Relaxed point defects in Ca2Ir (Fm-3m)

Each is one defect in a periodic cell, named by the atoms that it adds and removes. Nearby atoms may have rearranged, and its site needn't be the most stable one. Unless it was free, the lattice is the bulk crystal's, which may come from another functional.

One Ir vacancy (Ca32Ir15), relaxed in r2SCAN:
47
Lattice="-6.8299 6.8299 -6.8299 6.8299 6.8299 -6.8299 6.8299 -6.8299 -6.8299" pbc="T T T"
Ca 5.127 5.127 -15.347
Ir 3.405 3.405 -13.66
Ca 5.142 1.703 -11.957
Ca 8.517 1.703 -11.957
Ca 1.703 5.142 -11.957
Ca 5.127 5.127 -11.972
Ca 1.703 8.517 -11.957
Ca 1.801 1.801 -11.859
Ir 3.405 0 -10.255
Ir 10.255 0 -10.255
Ir 0 3.405 -10.255
Ir 0 10.255 -10.255
Ir 6.83 3.425 -10.235
Ir 3.425 6.83 -10.235
Ca 5.029 5.029 -8.631
Ca 1.703 -1.703 -8.517
Ca 5.127 -1.687 -8.533
Ca 8.533 -1.687 -8.533
Ca -1.703 1.703 -8.517
Ca 1.703 1.703 -8.517
Ca 5.127 1.687 -8.533
Ca 8.533 1.687 -8.533
Ca -1.687 5.127 -8.533
Ca 1.687 5.127 -8.533
Ca -1.687 8.533 -8.533
Ca 1.687 8.533 -8.533
Ir 3.425 -3.425 -6.83
Ir 0 0 -6.83
Ir 6.83 0 -6.83
Ir -3.425 3.425 -6.83
Ir 3.425 3.425 -6.83
Ir 0 6.83 -6.83
Ca 1.703 -1.703 -5.142
Ca 5.127 -1.687 -5.127
Ca -1.703 1.703 -5.142
Ca 1.703 1.703 -5.142
Ca 5.127 1.687 -5.127
Ca -1.687 5.127 -5.127
Ca 1.687 5.127 -5.127
Ca 5.029 -5.029 -5.029
Ca -5.029 5.029 -5.029
Ca 5.029 5.029 -5.029
Ir 3.405 0 -3.405
Ir 0 3.405 -3.405
Ca 1.801 -1.801 -1.801
Ca -1.801 1.801 -1.801
Ca 1.801 1.801 -1.801
